Relaxed structures from a DFT study of interstitial H near the interface of amorphous HfO2 on amorphous InGa3Zn2O8

They can include metastable forms and reference structures, such as a clean host or a free molecule. Learned potentials proposed many of the starting structures, and made any amorphous part.

A periodic cell (Ga30HHf40In10O160Zn20, charge -1), relaxed in r2SCAN:
261
Lattice="11 0 0 0 11 0 0 0 25.96" pbc="T T T"
O 0.558 1.341 0.462
Ga 1.709 9.473 0.511
Ga 1.305 4.502 0.617
O 4.508 10.98 0.656
O 4.381 5.778 0.75
O 0.153 8.51 0.83
O 3.329 8.524 0.849
O 9.869 6.076 0.901
Zn 4.835 1.889 0.991
O 1.556 6.257 1.028
In 9.703 2.412 1.092
O 7.9 9.611 1.228
Zn 7.402 0.484 1.643
O 7.172 5.99 1.718
Zn 6.993 7.93 1.693
H 1.885 3.969 2.021
Zn 5.589 4.835 2.046
Ga 4.516 9.689 1.988
In 9.883 9.753 2.087
O 1.178 10.398 2.093
Ga 1.403 1.268 2.198
O 3.173 1.802 2.244
Ga 0.202 6.988 2.189
O 5.696 2.929 2.349
In 3.196 6.762 2.348
O 8.617 3.672 2.38
O 9.226 0.736 2.456
Ga 8.904 5.528 2.539
O 9.429 7.769 2.7
O 0.177 2.535 2.794
O 5.165 8.015 2.769
O 5.979 0.074 2.935
O 1.561 7.899 3.159
Zn 3.226 3.4 3.303
O 10.712 5.529 3.296
Zn 7.268 2.93 3.489
O 4.166 5.117 3.464
O 3.592 10.028 3.583
Zn 4.24 0.873 3.737
Ga 1.737 9.693 3.812
Ga 0.345 3.992 3.945
O 1.3 0.653 4.224
O 8.29 5.987 4.335
O 10.06 9.84 4.344
In 10.138 1.038 4.431
Ga 6.864 10.695 4.509
O 2 4.211 4.733
Ga 5.271 7.93 4.653
In 8.911 7.989 4.666
O 6.971 8.891 4.698
O 8.063 1.056 4.981
O 3.383 7.058 4.951
O 3.735 2.101 5.103
O 10.244 3.104 5.146
O 6.605 3.584 5.134
Ga 3.482 5.245 5.269
Ga 7.203 5.223 5.549
O 5.855 6.478 5.642
O 1.626 9.358 5.652
O 5.864 0.316 5.942
In 1.955 1.391 6.056
Zn 5.07 2.96 6.18
Ga 2.732 8.111 6.288
O 4.561 8.74 6.419
Zn 10.83 9.554 6.358
O 10.867 0.518 6.625
O 9.728 7.948 6.551
Ga 7.513 1.209 6.777
Ga 10.45 3.449 6.907
O 4.102 4.59 6.888
Ga 4.775 10.444 7.112
O 1.145 2.832 7.337
O 7.873 5.272 7.302
O 3.075 0.136 7.398
Zn 5.674 7.261 7.37
O 10.479 5.182 7.465
O 6.308 2.369 7.584
O 9.087 2.369 7.651
Ga 9.11 6.655 7.691
O 2.015 7.443 7.81
O 8.333 10.804 7.782
O 7.385 7.703 8.246
Ga 9.97 0.623 8.268
Zn 0.906 5.927 8.395
O 5.796 10.48 8.622
In 7.68 3.664 8.693
O 0.353 9.932 8.684
Ga 4.205 4.712 8.82
O 4.556 6.706 8.874
Ga 7.446 9.482 8.855
Ga 2.168 10.403 8.856
Zn 1.776 2.702 9.062
Zn 5.476 1.57 9.186
O 3.784 2.904 9.17
O 10.188 6.979 9.286
Ga 2.876 7.441 9.504
O 3.455 9.249 9.53
O 6.001 4.66 9.635
O 2.398 5.503 9.663
O 1.963 0.819 9.981
Ga 10.716 8.764 10.007
O 9.923 1.067 10.095
O 7.181 2.087 10.093
O 8.922 9.401 10.137
In 6.321 6.699 10.168
O 8.852 4.211 10.47
O 6.403 8.879 10.485
O 1.354 7.904 10.614
Ga 9.543 5.92 10.727
Ga 4.845 9.936 10.661
O 4.876 0.751 10.813
O 1.133 3.177 10.795
Ga 8.298 0.955 11.016
Zn 0.518 0.482 11.176
In 3.339 2.026 11.213
O 8.125 6.906 11.203
Ga 1.854 4.835 11.457
Zn 7.218 3.5 11.557
O 3.546 4.04 11.726
O 10.973 5.351 11.7
Ga 7.929 8.847 11.686
O 5.052 6.721 11.839
O 0.059 9.641 11.854
In 10.261 3.153 12.004
O 7.663 10.713 12.212
O 4.451 9.385 12.357
O 8.341 2.121 12.509
Ga 4.756 5.098 12.511
Ga 1.116 8.078 12.492
O 2.089 6.353 12.819
O 2.802 0.963 12.916
O 10.987 1.322 12.859
O 6.237 4.147 12.986
Zn 5.656 8.1 13.158
O 1.291 3.771 13.354
O 10.56 7.436 13.393
O 7.556 8.287 13.379
Zn 10.325 10.429 13.455
Zn 3.427 10.237 13.632
O 9.698 4.205 13.79
Hf 0.22 5.547 13.874
O 2.088 8.637 14.047
Hf 7.398 0.827 14.074
Hf 1.593 1.996 14.097
O 4.273 5.266 14.349
Zn 8.904 7.498 14.511
O 5.72 2.023 14.688
Hf 3.155 6.938 14.687
O 8.873 10.667 14.733
O 4.891 7.961 14.933
Hf 5.67 4.008 15.043
O 0.444 10.702 15.049
O 6.087 10.614 15.235
O 8.486 2.135 15.324
O 1.639 5.693 15.358
O 3.08 2.503 15.481
O 3.234 10.622 15.513
O 7.271 5.055 15.577
O 10.042 5.957 15.606
O 0.479 2.084 15.787
Hf 9.084 4.103 15.781
Hf 9.929 0.82 16.097
Hf 4.594 0.973 16.105
O 7.927 7.855 16.132
Hf 1.532 9.444 16.145
Hf 6.146 8.855 16.38
O 2.699 7.684 16.577
O 10.971 8.088 16.698
O 5.37 3.92 17.017
O 10.939 4.081 16.999
Hf 0.662 6.185 17.079
Hf 1.837 2.96 17.156
O 5.462 7.184 17.52
O 10.071 10.363 17.502
O 5.962 1.205 17.585
O 8.417 4.244 17.687
Hf 9.108 8.465 17.722
Hf 6.833 5.619 17.776
O 4.901 9.728 17.834
O 3.483 1.817 17.868
O 9.51 1.81 17.875
O 7.458 9.67 17.86
O 2.068 10.1 17.89
O 2.16 4.791 18.006
Hf 3.678 8.062 18.404
O 1.027 1.795 18.596
O 8.217 6.815 18.66
Hf 5.288 2.827 18.793
Hf 10.055 3.609 18.873
O 10.733 5.706 18.887
O 1.634 7.462 18.928
Hf 6.39 10.914 19.168
Hf 10.051 0.404 19.251
Hf 2.659 0.47 19.315
O 6.024 4.777 19.375
O 10.108 8.37 19.5
O 3.82 6.453 19.647
O 6.918 2.091 19.8
Hf 1.762 5.582 19.92
O 4.632 0.902 19.959
O 3.265 9.415 20.021
O 8.335 10.763 20.074
O 8.816 4.478 20.189
O 0.735 10.755 20.194
O 4.144 3.4 20.377
O 0.693 3.878 20.37
Hf 9.447 6.421 20.446
Hf 0.938 8.719 20.435
O 9.836 2.055 20.478
O 6.1 9.643 20.808
O 2.359 1.547 21.133
Hf 4.729 5.278 21.126
O 0.395 6.752 21.238
Hf 7.681 3.195 21.317
O 8.031 7.578 21.308
Hf 0.559 2.237 21.553
O 2.655 5.545 21.712
Hf 8.008 9.552 21.726
Hf 4.335 8.973 21.83
O 6.613 4.823 21.944
O 10.209 9.284 21.87
Hf 4.246 1.946 21.95
O 5.245 7.1 22.021
O 2.278 8.396 22.011
O 9.078 5.529 22.436
O 6.259 2.104 22.489
O 4.309 10.89 22.467
O 4.268 3.913 22.83
Hf 7.216 6.568 22.925
O 8.756 2.73 22.97
Hf 1.645 6.753 23.063
O 0.422 0.837 23.226
O 0.536 3.321 23.224
O 8.561 10.761 23.3
O 7.026 8.657 23.372
Hf 10.588 10.053 23.598
O 3.268 1.656 23.909
Hf 9.791 4.322 23.916
O 4.112 8.879 23.984
O 0.667 8.352 24.114
O 0.171 5.863 24.183
O 3.139 6.226 24.311
Hf 7.19 2.114 24.372
O 5.821 5.909 24.543
Hf 4.058 10.844 24.525
O 6.138 0.261 24.599
O 8.442 6.646 24.628
Hf 1.377 1.969 24.705
Hf 4.237 4.393 24.7
Hf 7.473 9.779 25.014
O 8.155 3.859 25.105
O 9.433 9.209 25.055
O 2.062 10.66 25.126
Hf 10.236 7.296 25.305
Hf 4.521 7.393 25.325
O 5.527 2.939 25.351
O 2.514 3.616 25.45
O 10.848 3.652 25.717
Zn 7.394 5.462 25.829
O 8.184 1.195 25.942
O 6.1 8.456 25.918

A periodic cell (Ga30HHf40In10O160Zn20, charge -1), relaxed in r2SCAN:
261
Lattice="11 0 0 0 11 0 0 0 25.96" pbc="T T T"
O 0.512 1.347 0.388
Ga 1.78 9.414 0.6
Ga 0.939 4.613 0.651
O 4.517 5.684 0.73
O 4.381 10.963 0.672
O 0.203 8.415 0.949
O 3.425 8.48 0.886
Zn 4.749 1.883 1.006
In 9.598 2.334 0.989
O 10.253 5.895 0.968
O 1.814 6.121 1.234
O 7.617 9.862 1.212
Zn 7.179 0.755 1.656
O 7.193 5.795 1.693
Zn 7.02 7.885 1.721
In 9.658 9.757 1.837
Zn 5.678 4.576 2.047
O 1.308 10.45 2.049
Ga 1.368 1.326 2.112
O 6.197 2.65 2.13
Ga 4.526 9.724 2.085
Ga 0.487 6.988 2.218
O 3.174 1.87 2.26
O 1.11 3.705 2.311
O 9.058 0.793 2.425
In 3.43 6.724 2.432
O 8.906 7.759 2.385
O 9.029 3.712 2.502
Ga 8.937 5.627 2.493
H 0.007 1.791 2.795
O 5.247 8.009 2.804
O 5.836 0.032 2.993
O 1.754 7.938 3.158
Zn 2.927 3.467 3.314
Zn 7.605 2.902 3.518
O 4.264 4.92 3.45
O 10.652 5.981 3.555
O 3.562 9.999 3.664
Zn 4.113 0.858 3.797
Ga 1.665 9.708 3.809
Ga 0.345 4.311 3.911
O 10.234 9.681 3.951
O 1.352 0.623 4.296
O 8.254 5.983 4.303
In 10.195 0.845 4.385
In 9.052 7.939 4.501
Ga 6.845 10.656 4.47
Ga 5.401 7.91 4.685
O 7.072 8.874 4.739
O 1.971 4.426 4.847
O 3.515 7.007 4.877
O 8.128 0.947 4.971
O 10.435 3.059 4.955
O 3.686 2.141 5.133
O 6.7 3.516 5.072
Ga 3.607 5.204 5.282
Ga 7.229 5.178 5.531
O 5.875 6.411 5.663
O 1.598 9.266 5.659
O 5.872 0.298 5.929
In 1.97 1.325 6.108
Zn 5.129 2.909 6.119
Ga 2.785 8.053 6.192
O 4.612 8.687 6.414
O 9.722 7.941 6.469
O 10.826 0.389 6.596
Ga 7.496 1.155 6.736
Ga 10.499 3.445 6.743
Zn 10.97 9.398 6.675
O 4.212 4.543 6.9
Ga 4.81 10.39 7.104
O 7.91 5.234 7.28
O 10.532 5.178 7.3
O 3.111 0.066 7.409
O 1.092 2.725 7.36
Zn 5.706 7.202 7.391
O 9.119 2.389 7.523
O 6.334 2.345 7.559
Ga 9.135 6.636 7.619
O 2.107 7.365 7.743
O 8.318 10.812 7.802
Ga 9.925 0.714 8.195
O 7.422 7.669 8.234
Zn 0.956 5.867 8.286
O 5.813 10.435 8.622
In 7.72 3.628 8.658
O 0.464 9.79 8.658
Ga 4.257 4.656 8.823
O 4.597 6.641 8.899
Ga 7.477 9.445 8.852
Ga 2.241 10.341 8.889
Zn 1.79 2.681 9.067
Zn 5.495 1.531 9.168
O 3.801 2.86 9.173
O 10.229 6.913 9.213
Ga 2.896 7.377 9.477
O 2.401 5.447 9.627
O 3.502 9.176 9.57
O 6.054 4.607 9.662
O 1.985 0.777 9.973
O 9.938 1.034 10.033
O 7.215 2.044 10.046
Ga 10.759 8.696 10.003
O 8.977 9.341 10.118
In 6.355 6.659 10.193
O 8.891 4.168 10.431
O 6.452 8.845 10.483
O 1.377 7.832 10.614
Ga 9.583 5.877 10.67
Ga 4.894 9.899 10.678
O 4.893 0.721 10.804
O 1.142 3.138 10.794
Ga 8.326 0.936 11
Zn 0.516 0.452 11.136
In 3.349 1.989 11.226
O 8.178 6.866 11.183
Ga 1.859 4.802 11.438
Zn 7.197 3.48 11.502
O 3.555 4.018 11.716
O 10.991 5.331 11.693
Ga 7.984 8.809 11.678
O 0.101 9.609 11.845
O 5.083 6.702 11.859
In 10.257 3.147 12.011
O 7.721 10.68 12.196
O 4.535 9.389 12.391
O 8.325 2.114 12.483
Ga 4.75 5.08 12.522
Ga 1.146 8.043 12.494
O 10.961 1.289 12.808
O 2.116 6.318 12.832
O 2.794 0.926 12.923
O 6.248 4.131 12.964
Zn 5.702 8.071 13.192
O 1.276 3.724 13.349
O 10.594 7.418 13.404
O 7.605 8.246 13.367
Zn 10.353 10.406 13.447
Zn 3.457 10.213 13.64
O 9.696 4.199 13.796
Hf 0.238 5.523 13.874
Hf 7.393 0.804 14.066
Hf 1.542 1.934 14.095
O 2.112 8.62 14.052
O 4.295 5.244 14.367
Zn 8.919 7.459 14.535
O 5.699 2.013 14.671
Hf 3.169 6.918 14.711
O 8.902 10.672 14.714
Hf 5.726 4.004 15.028
O 4.905 7.944 14.955
O 0.509 10.782 15.036
O 8.44 2.131 15.316
O 6.107 10.609 15.256
O 1.642 5.672 15.372
O 3.007 2.438 15.486
O 3.283 10.572 15.531
O 7.304 5.061 15.577
O 10.045 5.955 15.604
O 0.375 2.178 15.748
Hf 9.11 4.085 15.795
Hf 9.912 0.837 16.093
Hf 4.577 0.991 16.099
O 7.922 7.891 16.137
Hf 1.54 9.454 16.147
Hf 6.134 8.858 16.424
O 2.684 7.676 16.597
O 10.969 8.104 16.694
O 5.375 3.901 17.002
O 10.925 4.112 17.036
Hf 1.797 2.979 17.145
Hf 0.658 6.203 17.088
O 5.445 7.163 17.534
O 10.077 10.372 17.483
O 5.91 1.186 17.601
O 8.404 4.247 17.694
Hf 9.099 8.48 17.733
Hf 6.815 5.605 17.791
O 9.478 1.82 17.865
O 3.453 1.856 17.88
O 4.906 9.688 17.921
O 7.454 9.681 17.898
O 2.085 10.114 17.881
O 2.147 4.805 18.015
Hf 3.654 8.054 18.437
O 0.994 1.783 18.555
O 8.204 6.822 18.651
Hf 5.238 2.825 18.798
Hf 10.023 3.626 18.887
O 10.711 5.74 18.895
O 1.611 7.487 18.964
Hf 10.026 0.406 19.239
Hf 6.361 10.922 19.213
Hf 2.626 0.49 19.32
O 6.017 4.752 19.389
O 10.087 8.416 19.531
O 3.79 6.436 19.666
O 6.878 2.075 19.784
Hf 1.73 5.598 19.93
O 4.58 0.915 19.977
O 3.208 9.411 20.067
O 8.323 10.782 20.101
O 8.797 4.5 20.219
O 0.714 10.768 20.183
O 0.668 3.883 20.34
O 4.128 3.421 20.413
Hf 9.414 6.464 20.443
O 9.806 2.063 20.454
Hf 0.922 8.743 20.503
O 6.082 9.721 20.907
O 2.3 1.593 21.125
Hf 4.681 5.296 21.18
Hf 7.59 3.231 21.283
O 0.36 6.766 21.261
O 7.986 7.632 21.276
Hf 0.494 2.261 21.55
O 2.608 5.559 21.738
Hf 8.041 9.581 21.768
Hf 4.304 9.018 21.865
O 10.233 9.353 21.944
Hf 4.156 1.993 21.995
O 6.574 4.86 21.953
O 5.23 7.15 22.005
O 2.24 8.407 22.105
O 9.044 5.647 22.431
O 6.176 2.12 22.465
O 4.157 10.94 22.505
O 8.659 2.8 22.938
O 4.188 3.942 22.892
Hf 7.184 6.624 22.929
Hf 1.58 6.733 23.095
O 0.371 0.902 23.242
O 0.437 3.43 23.159
O 7.117 8.659 23.421
O 8.591 10.749 23.386
Hf 10.594 10.108 23.715
Hf 9.645 4.395 23.909
O 3.135 1.716 23.996
O 4.202 8.904 24.01
O 0.487 8.272 24.107
O 0.159 5.823 24.314
Hf 7.063 2.165 24.359
O 5.763 5.909 24.449
O 3.089 6.289 24.36
O 6.03 0.288 24.601
Hf 3.911 10.86 24.558
Hf 1.237 2.171 24.675
O 8.471 6.542 24.705
Hf 4.09 4.427 24.793
O 1.939 10.41 25.041
O 8.028 3.868 25.1
Hf 7.428 9.884 25.071
Hf 4.553 7.413 25.343
O 9.453 9.318 25.317
O 5.395 2.954 25.382
Hf 10.2 7.298 25.373
O 10.68 3.559 25.604
O 2.323 3.749 25.562
O 8.142 1.198 25.817
Zn 7.173 5.45 25.783
O 6.239 8.296 25.886

A periodic cell (Ga30HHf40In10O160Zn20, charge +1), relaxed in r2SCAN:
261
Lattice="11 0 0 0 11 0 0 0 25.96" pbc="T T T"
Ga 1.111 4.835 0.07
O 0.65 1.22 0.341
O 5.719 8.792 0.316
Ga 1.647 9.288 0.421
O 4.097 0.014 0.62
O 9.629 5.8 0.644
O 0.325 7.994 0.69
O 4.363 5.723 0.763
O 3.198 8.336 0.866
Zn 4.726 1.836 0.97
In 9.739 2.324 1.052
O 7.844 9.588 1.309
O 1.562 5.618 1.614
Zn 7.405 0.485 1.666
O 7.107 5.942 1.724
Zn 6.909 7.898 1.695
Ga 4.513 9.577 1.804
In 9.892 9.677 1.815
O 1.037 10.274 1.922
Zn 5.577 4.725 2.01
Ga 1.402 1.228 2.092
O 3.139 1.887 2.243
O 5.844 2.815 2.196
Ga 0.255 6.867 2.256
O 9.307 0.745 2.418
O 0.416 2.808 2.415
Ga 8.823 5.636 2.511
In 3.238 6.673 2.471
O 9.417 7.633 2.518
O 8.642 3.591 2.646
O 5.114 7.915 2.822
O 5.897 0.013 2.856
O 1.529 7.813 3.196
H 9.241 3.438 3.406
O 10.545 5.512 3.361
O 3.453 9.964 3.364
Zn 3.268 3.3 3.483
O 4.257 4.984 3.511
Zn 7.082 2.652 3.603
Zn 4.107 0.729 3.662
Ga 1.586 9.627 3.706
Ga 0.459 4.017 3.803
O 1.219 0.655 4.045
O 10.193 9.688 4.07
O 8.16 6.043 4.305
In 10.082 0.802 4.443
Ga 6.756 10.598 4.435
In 8.997 7.978 4.555
O 2.022 4.266 4.707
Ga 5.316 7.846 4.66
O 7.008 8.822 4.659
O 7.972 1.002 4.86
O 10.305 2.985 4.92
O 3.366 7.015 4.892
O 3.688 1.968 5.086
O 6.538 3.53 5.171
Ga 3.573 5.238 5.303
Ga 7.156 5.181 5.527
O 1.651 9.416 5.6
O 5.75 6.368 5.684
O 5.827 0.245 5.896
In 1.898 1.18 5.992
Zn 4.98 2.877 6.223
Ga 2.735 8.111 6.206
O 4.574 8.692 6.373
O 10.797 0.364 6.524
O 9.754 7.892 6.472
Zn 10.972 9.369 6.613
Ga 7.434 1.14 6.706
Ga 10.461 3.403 6.713
O 4.05 4.505 6.916
Ga 4.774 10.38 7.114
O 7.898 5.214 7.248
O 1.069 2.643 7.256
O 10.528 5.128 7.293
O 3.076 0.068 7.387
Zn 5.675 7.229 7.395
O 9.067 2.344 7.482
O 6.277 2.299 7.569
Ga 9.127 6.597 7.616
O 2.029 7.421 7.734
O 8.303 10.77 7.704
Ga 9.898 0.669 8.161
O 7.408 7.662 8.199
Zn 0.924 5.864 8.293
In 7.689 3.615 8.641
O 0.414 9.821 8.614
O 5.808 10.429 8.602
Ga 4.205 4.673 8.849
Ga 7.465 9.436 8.826
O 4.562 6.661 8.887
Ga 2.204 10.355 8.876
Zn 1.754 2.672 8.985
Zn 5.468 1.534 9.193
O 3.764 2.867 9.156
O 10.219 6.901 9.197
Ga 2.862 7.4 9.461
O 3.48 9.193 9.526
O 6.028 4.622 9.62
O 2.38 5.478 9.616
O 1.941 0.789 9.945
O 9.905 1.028 9.989
Ga 10.737 8.705 9.976
O 7.189 2.064 10.059
O 8.962 9.351 10.086
In 6.34 6.662 10.186
O 8.873 4.182 10.411
O 6.441 8.855 10.468
O 1.35 7.866 10.6
O 1.143 3.16 10.736
Ga 9.569 5.886 10.671
Ga 4.871 9.897 10.655
O 4.838 0.716 10.791
Ga 8.322 0.965 11
Zn 0.473 0.464 11.107
In 3.295 2.011 11.193
O 8.17 6.89 11.17
Ga 1.855 4.806 11.432
Zn 7.213 3.513 11.501
O 3.569 4.041 11.683
O 10.977 5.336 11.697
Ga 7.975 8.84 11.663
O 5.085 6.696 11.858
O 0.08 9.626 11.855
In 10.266 3.186 12.026
O 7.737 10.709 12.202
O 4.488 9.359 12.355
O 8.345 2.148 12.485
Ga 4.755 5.076 12.535
Ga 1.14 8.07 12.493
O 10.969 1.319 12.781
O 2.123 6.349 12.825
O 2.795 0.962 12.915
O 6.29 4.177 12.974
Zn 5.698 8.082 13.16
O 1.298 3.74 13.301
O 10.599 7.416 13.412
O 7.597 8.279 13.354
Zn 10.386 10.463 13.458
Zn 3.475 10.258 13.602
O 9.723 4.224 13.855
Hf 0.271 5.535 13.884
Hf 7.433 0.854 14.08
Hf 1.538 1.949 14.096
O 2.108 8.647 14.063
O 4.35 5.262 14.391
Zn 8.934 7.477 14.484
O 5.727 2.073 14.713
Hf 3.202 6.942 14.697
O 8.956 10.735 14.733
O 4.938 7.972 14.948
Hf 5.835 4.063 15.032
O 0.593 10.922 15.048
O 6.146 10.657 15.229
O 8.443 2.182 15.358
O 1.706 5.66 15.365
O 2.985 2.406 15.51
O 3.353 10.582 15.502
O 7.418 5.092 15.634
O 0.303 2.356 15.698
O 10.143 5.96 15.657
Hf 9.231 4.092 15.877
Hf 9.954 0.926 16.104
Hf 4.621 1.013 16.113
O 7.984 7.924 16.103
Hf 1.61 9.518 16.115
Hf 6.189 8.905 16.372
O 2.713 7.687 16.59
O 0.039 8.169 16.651
O 5.471 4.035 17.038
Hf 0.761 6.27 17.067
Hf 1.844 3.034 17.155
O 0.009 4.152 17.157
O 5.511 7.245 17.54
O 10.187 10.451 17.477
O 6.007 1.273 17.587
Hf 9.182 8.589 17.634
O 8.49 4.365 17.817
Hf 6.848 5.668 17.774
O 7.547 9.787 17.799
O 3.556 1.932 17.893
O 9.549 1.904 17.9
O 4.979 9.783 17.861
O 2.24 10.089 17.872
O 2.254 4.871 18.011
Hf 3.711 8.145 18.421
O 1.095 1.751 18.5
O 8.246 6.965 18.64
Hf 5.346 2.886 18.792
O 10.8 5.822 18.883
Hf 10.073 3.712 18.975
O 1.682 7.56 18.985
Hf 10.125 0.465 19.248
Hf 6.457 10.964 19.157
Hf 2.739 0.515 19.287
O 6.138 4.838 19.45
O 10.156 8.521 19.472
O 3.882 6.519 19.685
O 6.986 2.196 19.812
Hf 1.825 5.663 19.905
O 4.708 0.951 19.976
O 3.313 9.46 20.087
O 0.843 10.819 20.139
O 8.389 10.841 20.087
O 0.805 3.912 20.285
Hf 9.487 6.664 20.253
O 4.259 3.446 20.429
O 9.925 2.119 20.477
O 9.014 4.667 20.527
Hf 1.005 8.822 20.526
O 6.184 9.643 20.75
O 2.429 1.602 21.114
Hf 4.787 5.33 21.16
Hf 7.627 3.333 21.349
O 0.378 6.795 21.262
Hf 0.637 2.319 21.53
O 8.248 7.616 21.549
O 2.683 5.578 21.724
Hf 8.117 9.634 21.743
Hf 4.447 9.037 21.841
O 10.318 9.534 21.846
Hf 4.279 1.982 21.974
O 6.711 4.992 22.061
O 5.266 7.14 22.066
O 2.311 8.421 22.107
O 6.285 2.141 22.529
O 4.381 10.933 22.497
O 4.303 3.958 22.886
O 8.716 2.843 22.991
Hf 1.624 6.748 23.044
Hf 7.098 6.832 23.112
O 0.431 0.948 23.192
O 0.563 3.453 23.163
O 6.818 8.902 23.271
O 8.649 10.657 23.449
O 8.992 5.971 23.602
Hf 10.734 10.12 23.708
O 0.267 8.138 23.855
O 3.221 1.624 23.957
O 4.159 8.846 23.991
Hf 9.763 4.21 24.06
O 3.099 6.28 24.382
Hf 7.099 2.105 24.455
Hf 3.991 10.79 24.531
O 0.399 5.75 24.557
O 5.853 5.986 24.638
Hf 1.356 2.064 24.659
O 6.099 0.238 24.752
Hf 4.231 4.439 24.767
O 1.835 10.256 24.839
O 7.927 7.614 25.115
Hf 7.555 9.746 25.078
Hf 9.97 7.287 25.206
O 8.132 3.76 25.287
O 5.456 2.933 25.367
Hf 4.484 7.42 25.395
O 9.7 9.528 25.439
O 2.47 3.7 25.456
O 10.835 3.455 25.633
Zn 7.537 5.522 25.829
O 8.194 1.155 25.956
